Relaxed surfaces of CsLiGa2Cl4S2 (P1)

Miller indices refer to the conventional cell with roughly a = 6.9 Å, b = 6.7 Å, c = 6.5 Å, alpha = 99.9°, beta = 98.3°, gamma = 102.9°. A slab's termination, or an adsorbate's site, needn't be the most stable one. Unless it was free, the lattice is the bulk crystal's, which may come from another functional.

A (100) slab (8 Cl, 2 Cs, 4 Ga, 2 Li and 4 S atoms), relaxed in r2SCAN with the first 8 atoms held:
20
Lattice="6.4454 0 0 -1.0976 6.4776 0 0 0 27.9852" pbc="T T F"
S -0.376 4.975 11.784
Cs 1.835 1.996 12.696
Cl 2.886 5.471 13.326
Cl 5.2 2.24 14.659
Li 3.932 6.404 15.24
Cl -0.332 5.552 15.548
S 1.806 2.625 16.341
Ga -0.273 3.437 16.334
Cl -0.293 3.952 8.199
Cl 1.729 0.751 9.027
Li 6.095 1.784 8.963
S 2.805 4.325 9.849
Ga 0.721 5.119 9.84
Cl 4.957 1.282 10.926
Ga 3.968 5.507 11.303
Cl 2.898 6.06 17.37
Ga 2.946 3.819 17.836
S 5.07 3.274 18.261
Cs 0.823 0.283 18.951
Cl 1.94 3.789 19.832

A (010) slab (12 Cl, 3 Cs, 6 Ga, 3 Li and 6 S atoms), relaxed in r2SCAN with the first 14 atoms held:
30
Lattice="6.4454 0 0 0.9993 6.6897 0 0 0 34.024" pbc="T T F"
Li 6.029 1.577 13.101
Cl 5.979 6.14 13.306
Cs 2.834 4.564 14.454
Cl 6.199 2.728 15.19
S 2.806 1.199 15.99
Ga 0.726 1.413 16.773
S 7.069 6.204 17.102
Ga 3.973 0.108 17.532
Cl 3.885 4.84 17.975
Cl 0.667 2.712 18.619
Li 4.932 3.227 19.365
Cl 3.882 1.1 19.57
Cs 1.736 6.214 20.718
Cl 5.101 4.377 21.454
Cs 3.975 2.728 8.615
Cl 0.851 1.051 8.714
S 4.819 6.112 9.655
Ga 2.709 6.455 10.362
S 1.61 4.555 10.691
Ga 6.004 5.159 11.296
Cl 4.932 3.2 11.787
Cl 1.724 1.067 12.184
S 1.725 2.819 22.184
Ga 6.117 3.015 23.037
S 4.973 1.138 23.23
Ga 2.903 1.741 23.753
Cl 2.786 6.498 24.171
Cl 6.092 4.373 24.808
Li 3.871 4.761 25.211
Cl 2.804 2.786 25.735

A (1-20) slab (16 Cl, 4 Cs, 8 Ga, 4 Li and 8 S atoms), relaxed in r2SCAN with the first 10 atoms held:
40
Lattice="6.4454 0 0 3.0962 13.2975 0 0 0 29.7655" pbc="T T F"
Cl 2.764 6.59 14.373
Cl 6.199 0.823 14.507
Cl 5.979 4.721 14.453
S 5.902 12.395 14.493
Cs 2.834 2.79 14.723
S 2.72 10.386 14.68
Cl 5.982 8.771 14.807
Li 7.029 6.693 15.273
Ga 7.07 10.706 15.338
Ga 3.822 12.215 15.284
S 3.865 0.709 8.24
Cl 0.833 2.499 8.327
S 3.746 12.007 8.263
Cs 3.995 4.072 8.54
Cl 7.092 10.291 8.473
Ga 1.748 0.517 8.893
Ga 8.078 12.209 8.919
Cl 1.742 0.675 11.225
Cs 4.903 10.234 11.182
S 4.891 6.502 11.323
Cl 8.054 12.115 11.269
Cl 8.279 8.249 11.416
S 1.723 4.487 11.563
Cl 4.942 2.876 11.746
Li 6.009 0.755 11.935
Ga 6.06 4.816 12.148
Ga 2.777 6.385 12.065
Cs 3.76 8.604 17.493
Cl 6.951 10.674 17.648
Cl 3.692 12.512 17.551
Cl 6.965 6.774 17.701
Li 7.864 12.842 17.672
S 3.53 5.022 17.853
Cl 3.586 1.422 18.25
S 6.792 3.026 18.452
Ga 1.457 4.964 18.658
Ga 4.602 3.355 18.829
Li 6.721 3.416 20.889
Cl 1.33 5.468 20.862
Cl 4.424 3.29 21.097

A (110) slab (12 Cl, 3 Cs, 6 Ga, 3 Li and 6 S atoms), relaxed in r2SCAN with the first 11 atoms held:
30
Lattice="6.4454 0 0 -0.0983 10.4299 0 0 0 29.3916" pbc="T T F"
Cl 4.979 0.447 12.669
Cl 3.885 7.56 13.166
S 2.806 3.457 13.766
Ga 0.726 4.099 14.263
Cs 1.736 10.306 14.534
Cl 0.667 6.246 14.959
Li 4.932 7.105 15.246
S 6.07 2.778 15.666
Ga 3.973 3.511 15.654
Cl 5.101 9.28 16.225
Cl 3.882 5.528 16.687
Cl 0.705 9.654 8.194
S 3.816 8.776 9.71
Ga 1.719 9.473 10.099
Cs 2.789 5.405 10.72
Cl 1.881 1.236 10.877
Li 6.265 1.923 11.521
S 0.65 8.215 11.634
Ga 4.97 8.852 11.586
Cl 6.191 4.179 12.16
Cl 2.79 2.313 17.181
S 1.832 8.807 17.857
Ga 6.125 9.203 18.342
Cs 0.559 4.926 18.577
Li 3.416 0.628 18.721
Cl 5.803 0.914 18.896
S 5.057 7.742 19.596
Ga 2.915 8.367 19.826
Cl 2.741 10.345 20.872
Cl 1.993 6.805 21.042
